Relaxed structures from a DFT study of an adlayer of MeCp on Rh(111)

They can include metastable forms and reference structures, such as a clean host or a free molecule. Learned potentials proposed many of the starting structures, and made any amorphous part.

A slab (C18H21Rh64), relaxed in rev-vdW-DF2 with the first 32 atoms held:
103
Lattice="10.7803 0 0 -5.3901 9.336 0 0 0 25" pbc="T T F"
Rh 0 1.556 6
Rh 2.695 1.556 6
Rh 5.39 1.556 6
Rh 8.085 1.556 6
Rh -1.347 3.89 6
Rh 1.347 3.89 6
Rh 4.043 3.89 6
Rh 6.738 3.89 6
Rh -2.695 6.224 6
Rh 0 6.224 6
Rh 2.695 6.224 6
Rh 5.39 6.224 6
Rh -4.043 8.558 6
Rh -1.348 8.558 6
Rh 1.348 8.558 6
Rh 4.043 8.558 6
Rh 1.347 0.778 8.2
Rh 4.043 0.778 8.2
Rh 6.738 0.778 8.2
Rh 9.433 0.778 8.2
Rh 0 3.112 8.2
Rh 2.695 3.112 8.2
Rh 5.39 3.112 8.2
Rh 8.085 3.112 8.2
Rh -1.347 5.446 8.2
Rh 1.347 5.446 8.2
Rh 4.043 5.446 8.2
Rh 6.738 5.446 8.2
Rh -2.695 7.78 8.2
Rh 0 7.78 8.2
Rh 2.695 7.78 8.2
Rh 5.39 7.78 8.2
Rh 2.69 0.031 10.381
Rh 5.4 0.008 10.362
Rh 1.338 2.338 10.375
Rh 4.035 2.333 10.394
Rh 6.743 2.334 10.411
Rh 9.418 2.329 10.372
Rh -0.012 4.664 10.358
Rh 2.697 4.663 10.37
Rh 5.389 4.657 10.413
Rh 8.07 4.673 10.361
Rh -1.373 7.006 10.365
Rh 1.352 7.013 10.354
Rh 4.057 6.989 10.378
Rh 6.734 6.991 10.376
Rh 2.695 9.333 10.372
Rh 5.376 9.329 10.367
Rh -0.007 1.542 12.495
Rh 5.369 1.549 12.517
Rh -1.371 3.894 12.489
Rh 2.691 6.223 12.485
Rh -0.021 6.271 12.477
Rh -4.032 8.584 12.49
Rh -1.348 8.587 12.509
Rh 1.269 3.948 12.603
Rh 3.994 3.89 12.612
Rh 5.42 6.199 12.63
Rh 1.314 8.546 12.604
Rh 4.065 8.501 12.636
Rh 8.092 1.505 12.714
Rh 6.753 3.862 12.673
Rh -2.668 6.28 12.688
Rh 2.672 1.57 12.817
C 0.932 3.331 14.622
C 3.254 3.817 14.623
C 7.775 4.172 14.642
C 1.898 4.394 14.595
C 6.067 5.832 14.646
C 3.156 8.054 14.605
C 1.835 8.725 14.644
C 7.541 0.844 14.697
C 8.969 1.022 14.707
C 1.665 2.054 14.721
C 6.355 4.374 14.689
C -2.359 5.489 14.666
C -3.386 6.495 14.733
C 4.207 9.031 14.685
C 3.075 2.352 14.812
H 1.687 5.406 14.943
H 3.275 7.023 14.949
H -3.61 8.644 14.945
H -0.087 3.457 14.99
H 8.253 3.295 15.064
H -1.354 5.639 15.067
H 5.19 8.84 15.111
H 1.221 1.191 15.218
H 6.861 1.552 15.169
H 9.483 1.873 15.151
H 5.694 3.651 15.156
H 3.987 4.335 15.248
H 5.016 1.548 15.305
H 5.254 6.232 15.269
H 0.667 7.077 15.427
H -0.179 8.628 15.421
C -3.177 7.779 15.472
H -2.104 7.973 15.579
C 0.797 8.159 15.585
C 4.003 1.61 15.723
H 3.652 0.592 15.909
H -3.628 7.716 16.481
H 1.093 8.322 16.64
H 4.067 2.133 16.696

A slab (C18H21Rh64), relaxed in rev-vdW-DF2 with the first 32 atoms held:
103
Lattice="10.7803 0 0 -5.3901 9.336 0 0 0 25" pbc="T T F"
Rh 0 1.556 6
Rh 2.695 1.556 6
Rh 5.39 1.556 6
Rh 8.085 1.556 6
Rh -1.347 3.89 6
Rh 1.347 3.89 6
Rh 4.043 3.89 6
Rh 6.738 3.89 6
Rh -2.695 6.224 6
Rh 0 6.224 6
Rh 2.695 6.224 6
Rh 5.39 6.224 6
Rh -4.043 8.558 6
Rh -1.348 8.558 6
Rh 1.348 8.558 6
Rh 4.043 8.558 6
Rh 1.347 0.778 8.2
Rh 4.043 0.778 8.2
Rh 6.738 0.778 8.2
Rh 9.433 0.778 8.2
Rh 0 3.112 8.2
Rh 2.695 3.112 8.2
Rh 5.39 3.112 8.2
Rh 8.085 3.112 8.2
Rh -1.347 5.446 8.2
Rh 1.347 5.446 8.2
Rh 4.043 5.446 8.2
Rh 6.738 5.446 8.2
Rh -2.695 7.78 8.2
Rh 0 7.78 8.2
Rh 2.695 7.78 8.2
Rh 5.39 7.78 8.2
Rh 2.691 0.032 10.379
Rh 5.406 0.001 10.357
Rh 10.764 0.003 10.368
Rh 1.331 2.344 10.387
Rh 4.033 2.329 10.384
Rh 6.752 2.316 10.383
Rh 9.418 2.347 10.397
Rh -0.019 4.659 10.386
Rh 2.686 4.662 10.368
Rh 5.381 4.663 10.384
Rh 8.073 4.673 10.367
Rh -1.363 7.001 10.36
Rh 1.35 7.004 10.362
Rh 4.057 6.988 10.378
Rh 6.739 6.994 10.38
Rh 2.7 9.331 10.376
Rh 5.376 1.539 12.505
Rh -0.016 1.557 12.511
Rh 6.686 3.853 12.517
Rh 2.698 6.214 12.489
Rh -0.008 6.269 12.486
Rh -4.033 8.596 12.488
Rh -1.335 8.594 12.502
Rh -1.451 3.904 12.631
Rh 1.272 3.938 12.641
Rh 4.009 3.887 12.58
Rh 1.325 8.54 12.621
Rh 4.075 8.492 12.627
Rh 8.088 1.507 12.724
Rh 5.446 6.189 12.657
Rh -2.652 6.326 12.67
Rh 2.673 1.569 12.8
C 6.835 4.233 14.544
C 3.413 3.755 14.607
C 8.325 4.245 14.58
C 2.074 4.378 14.612
C 6.341 5.641 14.595
C 3.223 8.043 14.612
C 7.603 0.833 14.71
C 9.031 1.011 14.695
C 1.767 2.05 14.749
C 1.073 3.349 14.678
C -2.075 5.65 14.685
C 1.897 8.71 14.658
C 4.269 9.023 14.672
C 3.185 2.299 14.791
C -3.241 6.484 14.755
H -3.494 8.644 14.871
H 1.903 5.397 14.958
H -1.098 5.975 15.049
H 3.357 7.016 14.959
H 5.12 1.434 15.135
H 9.549 1.862 15.13
H 0.079 3.505 15.095
H 6.29 3.468 15.104
H 5.262 8.84 15.071
H 1.306 1.192 15.24
H 6.944 1.536 15.216
H -1.95 3.51 15.213
H 4.208 4.223 15.198
H 5.458 5.877 15.211
H -0.139 8.469 15.378
H 0.87 7.027 15.539
C -3.245 7.779 15.51
C 4.141 1.51 15.625
C 0.875 8.125 15.608
H 3.775 0.497 15.805
H -2.25 7.967 15.935
H -3.969 7.734 16.343
H 4.283 2.007 16.604
H 1.113 8.398 16.655

A slab (C18H21Rh64), relaxed in rev-vdW-DF2 with the first 32 atoms held:
103
Lattice="10.7803 0 0 -5.3901 9.336 0 0 0 25" pbc="T T F"
Rh 0 1.556 6
Rh 2.695 1.556 6
Rh 5.39 1.556 6
Rh 8.085 1.556 6
Rh -1.347 3.89 6
Rh 1.347 3.89 6
Rh 4.043 3.89 6
Rh 6.738 3.89 6
Rh -2.695 6.224 6
Rh 0 6.224 6
Rh 2.695 6.224 6
Rh 5.39 6.224 6
Rh -4.043 8.558 6
Rh -1.348 8.558 6
Rh 1.348 8.558 6
Rh 4.043 8.558 6
Rh 1.347 0.778 8.2
Rh 4.043 0.778 8.2
Rh 6.738 0.778 8.2
Rh 9.433 0.778 8.2
Rh 0 3.112 8.2
Rh 2.695 3.112 8.2
Rh 5.39 3.112 8.2
Rh 8.085 3.112 8.2
Rh -1.347 5.446 8.2
Rh 1.347 5.446 8.2
Rh 4.043 5.446 8.2
Rh 6.738 5.446 8.2
Rh -2.695 7.78 8.2
Rh 0 7.78 8.2
Rh 2.695 7.78 8.2
Rh 5.39 7.78 8.2
Rh 5.375 0.002 10.377
Rh 10.771 0.001 10.37
Rh -1.333 2.324 10.364
Rh 1.337 2.335 10.36
Rh 4.038 2.34 10.369
Rh 6.744 2.335 10.363
Rh 0.006 4.691 10.362
Rh 2.726 4.673 10.387
Rh 5.391 4.678 10.377
Rh 8.076 4.676 10.361
Rh -1.347 7.004 10.374
Rh 1.35 7.01 10.388
Rh 4.046 7.022 10.407
Rh 6.723 7.016 10.386
Rh -2.705 9.331 10.38
Rh 2.678 9.328 10.386
Rh 2.673 1.603 12.486
Rh 5.374 1.572 12.492
Rh 8.088 1.562 12.488
Rh -1.324 3.92 12.488
Rh 1.339 3.919 12.511
Rh -2.692 6.219 12.496
Rh 2.68 6.222 12.518
Rh 6.802 3.873 12.631
Rh 5.388 6.203 12.62
Rh -4.093 8.547 12.601
Rh -1.417 8.568 12.619
Rh 0.017 1.609 12.659
Rh 4.04 3.883 12.741
Rh 0.005 6.205 12.678
Rh 1.301 8.578 12.693
Rh 4.007 8.572 12.677
C 0.801 0.907 14.648
C 6.384 3.301 14.647
C 6.748 4.691 14.627
C 5.526 5.512 14.635
C -1.336 7.717 14.606
C -4.69 8.778 14.628
C -1.001 9.111 14.63
C 9.303 0.392 14.665
C -0.513 1.499 14.713
C 4.913 3.221 14.686
C -0.105 6.896 14.701
C 1.012 7.883 14.696
C 4.631 8.486 14.691
C 0.47 9.216 14.655
C 4.387 4.561 14.754
H 3.734 0.549 15.03
H 1.69 1.437 14.998
H 7.034 2.516 15.031
H -1.606 3.345 14.99
H 7.704 5.074 14.988
H -2.28 7.318 14.981
H 8.3 0.497 15.077
H 6.356 0.743 15.093
H 4.389 2.379 15.139
H 2.67 5.791 15.161
H 4.218 7.607 15.179
H 1.959 7.653 15.185
H -3.995 8.187 15.233
H 5.536 6.384 15.292
C -0.793 2.762 15.456
H 0.101 3.392 15.459
H 2.453 4.074 15.547
C 3.177 4.902 15.563
H 0.715 5.241 15.872
H -1.06 5.331 15.853
C -0.137 5.924 15.86
H -1.078 2.546 16.505
H 3.457 5.108 16.615
H -0.12 6.5 16.807

A slab (C24H28Rh64), relaxed in rev-vdW-DF2 with the first 32 atoms held:
116
Lattice="10.7803 0 0 -5.3901 9.336 0 0 0 25" pbc="T T F"
Rh 0 1.556 6
Rh 2.695 1.556 6
Rh 5.39 1.556 6
Rh 8.085 1.556 6
Rh -1.347 3.89 6
Rh 1.347 3.89 6
Rh 4.043 3.89 6
Rh 6.738 3.89 6
Rh -2.695 6.224 6
Rh 0 6.224 6
Rh 2.695 6.224 6
Rh 5.39 6.224 6
Rh -4.043 8.558 6
Rh -1.348 8.558 6
Rh 1.348 8.558 6
Rh 4.043 8.558 6
Rh 1.347 0.778 8.2
Rh 4.043 0.778 8.2
Rh 6.738 0.778 8.2
Rh 9.433 0.778 8.2
Rh 0 3.112 8.2
Rh 2.695 3.112 8.2
Rh 5.39 3.112 8.2
Rh 8.085 3.112 8.2
Rh -1.347 5.446 8.2
Rh 1.347 5.446 8.2
Rh 4.043 5.446 8.2
Rh 6.738 5.446 8.2
Rh -2.695 7.78 8.2
Rh 0 7.78 8.2
Rh 2.695 7.78 8.2
Rh 5.39 7.78 8.2
Rh 2.688 -0.001 10.356
Rh 5.4 0.002 10.355
Rh 8.094 0.009 10.401
Rh 10.753 0.001 10.379
Rh 1.348 2.335 10.372
Rh 4.026 2.335 10.391
Rh 6.74 2.338 10.37
Rh 9.411 2.34 10.408
Rh -0.004 4.671 10.361
Rh 2.695 4.681 10.366
Rh 5.39 4.663 10.365
Rh 8.067 4.67 10.368
Rh -1.351 6.998 10.374
Rh 1.338 7.005 10.405
Rh 4.037 7.017 10.384
Rh 6.717 7.004 10.404
Rh -0.002 1.612 12.527
Rh -1.333 3.894 12.51
Rh 1.362 3.901 12.518
Rh 4.011 3.898 12.483
Rh -4.03 8.556 12.51
Rh -1.34 8.562 12.5
Rh 1.329 8.576 12.497
Rh 5.373 1.567 12.57
Rh 6.75 3.874 12.58
Rh -2.711 6.27 12.56
Rh 2.67 6.26 12.622
Rh 2.713 1.553 12.688
Rh 5.398 6.218 12.654
Rh 0.005 6.253 12.701
Rh 4.068 8.583 12.702
Rh 8.129 1.57 12.826
C 1.462 0.699 14.392
C -1.226 5.366 14.388
C 5.419 2.399 14.541
H -1.232 4.249 14.451
H -4.047 8.93 14.489
C 5.775 1.009 14.574
C 0.327 1.595 14.61
C 6.645 3.215 14.601
C 4.585 5.531 14.602
C 3.134 5.686 14.613
C 2.851 7.092 14.632
C 7.231 0.935 14.678
C -2.442 6.128 14.676
C 5.183 6.835 14.653
H -0.657 1.184 14.814
H 4.444 2.78 14.817
C 4.117 7.86 14.77
H 5.142 0.181 14.884
C 7.749 2.269 14.879
H 2.478 4.886 14.949
H 7.42 5.606 14.927
C -0.112 6.097 14.949
C 2.624 1.329 14.965
H 5.052 4.653 15.015
H 1.905 7.491 14.983
H 7.702 0.065 15.11
H 0.816 5.613 15.236
H 6.133 7.019 15.151
H 3.499 0.762 15.265
H 6.648 4.095 15.251
C 0.841 2.706 15.393
C -2.026 7.244 15.508
C 2.172 2.5 15.693
C -0.667 7.194 15.732
H 0.239 3.498 15.829
H -2.706 7.943 15.998
C 8.524 2.617 16.134
C 4.286 8.554 16.128
H -1.944 3.67 16.161
H 5.287 8.989 16.25
H 9.387 1.989 16.359
H 3.55 9.326 16.373
H 3.848 3.699 16.472
H 0.964 8.46 16.478
C 2.922 3.198 16.788
C 0.054 7.943 16.811
H 4.181 7.766 16.9
H 7.808 2.491 16.969
H 2.284 3.952 17.273
H -0.605 8.693 17.275
H 3.217 2.463 17.558
H 0.37 7.24 17.602

A slab (C24H28Rh64), relaxed in rev-vdW-DF2 with the first 32 atoms held:
116
Lattice="10.7803 0 0 -5.3901 9.336 0 0 0 25" pbc="T T F"
Rh 0 1.556 6
Rh 2.695 1.556 6
Rh 5.39 1.556 6
Rh 8.085 1.556 6
Rh -1.347 3.89 6
Rh 1.347 3.89 6
Rh 4.043 3.89 6
Rh 6.738 3.89 6
Rh -2.695 6.224 6
Rh 0 6.224 6
Rh 2.695 6.224 6
Rh 5.39 6.224 6
Rh -4.043 8.558 6
Rh -1.348 8.558 6
Rh 1.348 8.558 6
Rh 4.043 8.558 6
Rh 1.347 0.778 8.2
Rh 4.043 0.778 8.2
Rh 6.738 0.778 8.2
Rh 9.433 0.778 8.2
Rh 0 3.112 8.2
Rh 2.695 3.112 8.2
Rh 5.39 3.112 8.2
Rh 8.085 3.112 8.2
Rh -1.347 5.446 8.2
Rh 1.347 5.446 8.2
Rh 4.043 5.446 8.2
Rh 6.738 5.446 8.2
Rh -2.695 7.78 8.2
Rh 0 7.78 8.2
Rh 2.695 7.78 8.2
Rh 5.39 7.78 8.2
Rh 2.687 0.001 10.403
Rh 1.338 2.334 10.375
Rh 4.027 2.337 10.372
Rh 6.73 2.336 10.364
Rh 9.401 2.329 10.366
Rh -0.01 4.673 10.388
Rh 2.685 4.668 10.382
Rh 5.39 4.674 10.387
Rh 8.069 4.662 10.37
Rh -1.342 7.009 10.394
Rh 1.347 7 10.394
Rh 4.041 7.006 10.374
Rh 6.733 7.003 10.364
Rh -0.007 9.323 10.376
Rh 2.7 9.335 10.411
Rh 5.38 9.324 10.354
Rh -0.055 1.544 12.464
Rh 5.35 1.555 12.485
Rh -1.366 3.873 12.48
Rh 4.013 3.889 12.487
Rh -2.691 6.252 12.527
Rh 1.304 8.538 12.501
Rh -4.068 8.572 12.51
Rh 2.662 1.569 12.649
Rh 1.342 3.895 12.603
Rh 2.692 6.247 12.607
Rh 5.418 6.241 12.581
Rh 6.732 3.893 12.696
Rh -0.01 6.193 12.687
Rh -1.352 8.572 12.687
Rh 4.053 8.592 12.68
Rh 8.068 1.552 12.752
H 0.202 3.321 14.445
H 1.237 0.977 14.475
C 5.64 1.808 14.512
C 3.748 5.814 14.548
C -2.077 6.704 14.457
C 6.957 1.179 14.618
C 5.853 3.25 14.616
C 2.873 6.956 14.604
C 1.863 1.854 14.725
C 1.263 3.197 14.723
C -0.847 5.928 14.748
C 5.134 6.287 14.681
C 3.726 8.152 14.745
C 7.965 2.198 14.832
C 7.26 3.5 14.757
H 3.432 4.815 14.844
C -1.72 8.11 14.814
H 4.752 1.36 14.947
H -0.929 4.85 14.911
H -3.007 6.338 14.933
H 7.029 0.154 14.976
H 5.07 3.891 15.004
H 1.86 6.943 14.997
C 5.071 7.703 14.97
H -2.526 8.814 15.005
H 7.682 4.379 15.248
H 5.895 5.684 15.177
H 3.377 9.024 15.288
H 9.924 1.421 15.43
C -0.124 6.723 15.716
C 9.114 2.058 15.802
C 1.806 3.885 15.836
C -0.627 8 15.788
C 2.73 1.815 15.859
H -1.23 3.037 16.04
H 0.568 0.056 16.054
H 1.566 4.896 16.137
H -3.851 7.894 16.086
C 5.912 8.298 16.057
H 3.261 0.945 16.222
H 0.638 6.359 16.4
C 2.718 3.053 16.515
H 5.409 0.6 16.628
H 8.749 1.627 16.753
C -0.244 8.912 16.918
H 5.425 8.006 17.009
H 4.495 3.91 17.395
H 0.615 8.487 17.46
H -1.076 8.989 17.641
C 3.545 3.437 17.702
H 3.804 2.561 18.314
H 3.017 4.16 18.342

A slab (C24H28Rh64), relaxed in rev-vdW-DF2 with the first 32 atoms held:
116
Lattice="10.7803 0 0 -5.3901 9.336 0 0 0 25" pbc="T T F"
Rh 0 1.556 6
Rh 2.695 1.556 6
Rh 5.39 1.556 6
Rh 8.085 1.556 6
Rh -1.347 3.89 6
Rh 1.347 3.89 6
Rh 4.043 3.89 6
Rh 6.738 3.89 6
Rh -2.695 6.224 6
Rh 0 6.224 6
Rh 2.695 6.224 6
Rh 5.39 6.224 6
Rh -4.043 8.558 6
Rh -1.348 8.558 6
Rh 1.348 8.558 6
Rh 4.043 8.558 6
Rh 1.347 0.778 8.2
Rh 4.043 0.778 8.2
Rh 6.738 0.778 8.2
Rh 9.433 0.778 8.2
Rh 0 3.112 8.2
Rh 2.695 3.112 8.2
Rh 5.39 3.112 8.2
Rh 8.085 3.112 8.2
Rh -1.347 5.446 8.2
Rh 1.347 5.446 8.2
Rh 4.043 5.446 8.2
Rh 6.738 5.446 8.2
Rh -2.695 7.78 8.2
Rh 0 7.78 8.2
Rh 2.695 7.78 8.2
Rh 5.39 7.78 8.2
Rh 0.004 0.01 10.378
Rh 8.085 0.016 10.399
Rh 1.356 2.339 10.377
Rh 4.036 2.338 10.355
Rh 6.73 2.339 10.365
Rh 9.404 2.34 10.389
Rh -0.006 4.664 10.379
Rh 2.683 4.673 10.403
Rh 5.383 4.69 10.395
Rh 8.062 4.654 10.372
Rh -1.346 6.999 10.368
Rh 1.341 7.002 10.377
Rh 4.043 7.016 10.372
Rh 6.738 6.999 10.372
Rh -2.678 9.316 10.416
Rh -0.007 9.314 10.372
Rh 5.355 1.529 12.461
Rh -0.027 1.56 12.544
Rh -1.376 3.882 12.487
Rh 4.012 3.889 12.489
Rh -2.726 6.235 12.515
Rh -4.059 8.56 12.508
Rh 1.331 8.556 12.487
Rh 2.706 1.559 12.588
Rh 0.017 6.224 12.578
Rh 2.707 6.227 12.613
Rh 4.05 8.6 12.589
Rh 1.339 3.879 12.688
Rh 6.703 3.89 12.678
Rh 5.391 6.249 12.666
Rh 8.068 1.583 12.805
Rh -1.337 8.542 12.866
H 0.007 1.689 14.373
C 0.98 2.321 14.359
C 5.563 1.668 14.494
C -1.456 5.616 14.464
C 2.773 7.245 14.549
C 6.935 1.178 14.629
C 5.622 3.121 14.554
C 3.426 5.965 14.607
C -2.595 6.502 14.558
H 2.274 0.568 14.713
H -1.539 4.546 14.662
C -0.238 6.385 14.655
C 3.803 8.286 14.663
C 2.214 1.648 14.754
C 6.991 3.516 14.756
C 4.872 6.216 14.774
C -2.057 7.85 14.774
H 4.719 1.124 14.899
C 7.818 2.29 14.889
H 4.751 3.704 14.853
H 1.755 7.436 14.853
H 7.12 0.191 15.03
H 2.969 5.042 14.954
H -3.537 6.204 14.998
C 5.036 7.625 15.003
C -0.644 7.762 14.985
C 0.934 3.539 15.117
H 0.629 5.947 15.145
H 3.586 9.235 15.142
H 0.052 4.138 15.249
H 7.268 4.407 15.317
H 5.487 5.5 15.32
H -2.622 8.559 15.368
C 2.778 2.404 15.836
H -4.631 9.254 15.944
H 9.563 1.466 15.968
C 8.802 2.252 16.037
C 1.993 3.522 16.08
C 5.857 8.208 16.113
H -1.452 3.204 16.175
C -0.094 8.368 16.261
H 3.645 2.12 16.433
H -4.042 7.615 16.377
H 0.999 8.361 16.355
H 4.936 0.049 16.457
H 2.042 5.519 16.947
H 8.23 2.07 16.967
H 5.201 8.206 17.006
H -0.474 7.731 17.082
C 2.121 4.461 17.243
H 3.086 4.327 17.754
H 1.322 4.275 17.981
